Relaxed structures: Cmc21 Si2N2O(100) on P63/mmc InGaO3(0001)

2 cells of Si2N2O(100) on 6 of InGaO3(0001), with [010] along [01-10]; the film is strained by +4.8% and +2.8% in the plane and −1.8% along its normal. The learned potential PET-MAD placed the film on the substrate, for up to three pairs of terminations. DFT then relaxed up to 6 Å on each side of the interface, with the rest of the substrate held and the rest of the film rigid, and the same atoms of each slab alone.

The strained slab of Cmc21 Si2N2O(100) alone (40 N, 20 O and 40 Si atoms), relaxed in r2SCAN+rVV10:
100
Lattice="-4.9823 -2.8765 0 4.9823 -8.6296 0 0 0 35.84" pbc="T T F"
O -0.391 -6.164 6.932
O -2.89 -1.838 6.933
Si -0.548 -6.077 8.436
Si -3.04 -1.762 8.438
Si -0.699 -8.979 9.039
Si -3.189 -4.666 9.036
N 0.968 -8.981 9.088
N -1.5 -7.527 9.101
N -1.523 -4.667 9.084
N -3.99 -3.215 9.1
N 0.963 -3.226 9.349
N 3.454 -7.54 9.353
N 0.971 -6.07 9.421
N -1.519 -1.758 9.421
Si 4.375 -8.976 9.791
Si 1.725 -7.57 9.783
Si 1.884 -4.66 9.792
Si -0.765 -3.257 9.784
O 1.681 -7.837 11.387
O 2.187 -4.599 11.388
O -0.811 -3.524 11.388
O -0.306 -0.285 11.387
Si 4.404 -8.872 12.981
Si 1.736 -7.538 12.981
Si 1.913 -4.557 12.981
Si -0.755 -3.223 12.981
N 3.452 -7.46 13.368
N 0.99 -6.005 13.369
N 0.961 -3.145 13.368
N -1.502 -1.69 13.369
N 0.962 -8.898 13.769
N -1.501 -7.443 13.764
N -1.529 -4.583 13.769
N -3.992 -3.128 13.764
Si 1.915 -10.31 14.155
Si -0.755 -8.976 14.153
Si -0.577 -5.996 14.155
Si -3.246 -4.661 14.153
O -0.875 -9.278 15.745
O -0.265 -6.046 15.746
O -3.366 -4.963 15.745
O -2.756 -1.731 15.746
Si 1.913 -10.31 17.338
Si -0.755 -8.976 17.338
Si -0.578 -5.995 17.338
Si -3.246 -4.662 17.338
N 0.961 -8.898 17.724
N -1.502 -7.443 17.726
N -1.53 -4.583 17.724
N -3.993 -3.129 17.726
N 3.453 -7.46 18.126
N 0.99 -6.005 18.121
N 0.962 -3.145 18.126
N -1.501 -1.69 18.121
Si 4.406 -8.872 18.511
Si 1.736 -7.537 18.51
Si 1.915 -4.557 18.511
Si -0.755 -3.223 18.51
O 1.616 -7.84 20.102
O 2.226 -4.607 20.103
O -0.875 -3.525 20.102
O -0.265 -0.293 20.103
Si 4.404 -8.872 21.694
Si 1.736 -7.538 21.694
Si 1.913 -4.557 21.694
Si -0.755 -3.223 21.694
N 3.452 -7.46 22.081
N 0.99 -6.005 22.082
N 0.961 -3.145 22.081
N -1.502 -1.69 22.082
N 0.962 -8.898 22.483
N -1.501 -7.443 22.478
N -1.529 -4.583 22.483
N -3.992 -3.128 22.478
Si 1.915 -10.31 22.868
Si -0.755 -8.976 22.866
Si -0.577 -5.996 22.868
Si -3.246 -4.661 22.866
O -0.852 -9.229 24.461
O -0.304 -6.091 24.465
O -3.343 -4.915 24.461
O -2.795 -1.776 24.465
Si 1.935 -10.323 26.067
Si -0.663 -9.006 26.06
Si -0.556 -6.008 26.067
Si -3.154 -4.691 26.06
N 1.011 -8.923 26.44
N -1.48 -4.609 26.44
N -1.45 -7.492 26.491
N -3.941 -3.177 26.491
N 3.513 -7.514 26.749
N 1.022 -3.199 26.749
Si 4.369 -8.936 26.799
N 1.04 -6.062 26.775
Si 1.878 -4.621 26.799
N -1.451 -1.747 26.775
Si 1.78 -7.614 27.417
Si -0.712 -3.299 27.417
O 1.777 -7.782 28.928
O -0.714 -3.468 28.928
